Relaxed crystal structures

LaCl3 (P63/m), relaxed in r2SCAN+rVV10:
{"group": "P6_3/m", "cell": {"a": 7.462, "c": 4.369}, "sites": [["La", "2c", "1/3", "2/3", 0.25], ["Cl", "6h", 0.3861, 0.0858, 0.25]]}

ThCl3 (P63/m), relaxed in r2SCAN+rVV10:
{"group": "P6_3/m", "cell": {"a": 7.985, "c": 3.782}, "sites": [["Th", "2c", "1/3", "2/3", 0.25], ["Cl", "6h", 0.3802, 0.0772, 0.25]]}

ThCl3 (P63/m), relaxed in HSE06:
{"group": "P6_3/m", "cell": {"a": 8.689, "c": 3.543}, "sites": [["Th", "2c", "1/3", "2/3", 0.25], ["Cl", "6h", 0.4022, 0.1014, 0.25]]}

ThCl3 (P63/m), no spin, relaxed in r2SCAN+rVV10:
{"group": "P6_3/m", "cell": {"a": 8.099, "c": 3.627}, "sites": [["Th", "2c", "1/3", "2/3", 0.25], ["Cl", "6h", 0.3793, 0.0759, 0.25]]}

SbCl3 (P63/m), relaxed in r2SCAN+rVV10:
{"group": "P6_3/m", "cell": {"a": 8.07, "c": 3.734}, "sites": [["Sb", "2c", "1/3", "2/3", 0.25], ["Cl", "6h", 0.4029, 0.113, 0.25]]}

YCl3 (P63/m), relaxed in r2SCAN+rVV10:
{"group": "P6_3/m", "cell": {"a": 7.369, "c": 3.998}, "sites": [["Y", "2c", "1/3", "2/3", 0.25], ["Cl", "6h", 0.3906, 0.0902, 0.25]]}

BaCl3 (P63/mmc), relaxed in r2SCAN+rVV10:
{"group": "P6_3/mmc", "cell": {"a": 6.446, "c": 5.743}, "sites": [["Ba", "2c", "1/3", "2/3", 0.25], ["Cl", "6h", 0.8274, 0.6548, 0.25]]}

AcH3 (P63/m), relaxed in r2SCAN+rVV10:
{"group": "P6_3/m", "cell": {"a": 6.35, "c": 4.073}, "sites": [["Ac", "2c", "1/3", "2/3", 0.25], ["H", "6h", 0.43, 0.0935, 0.25]]}
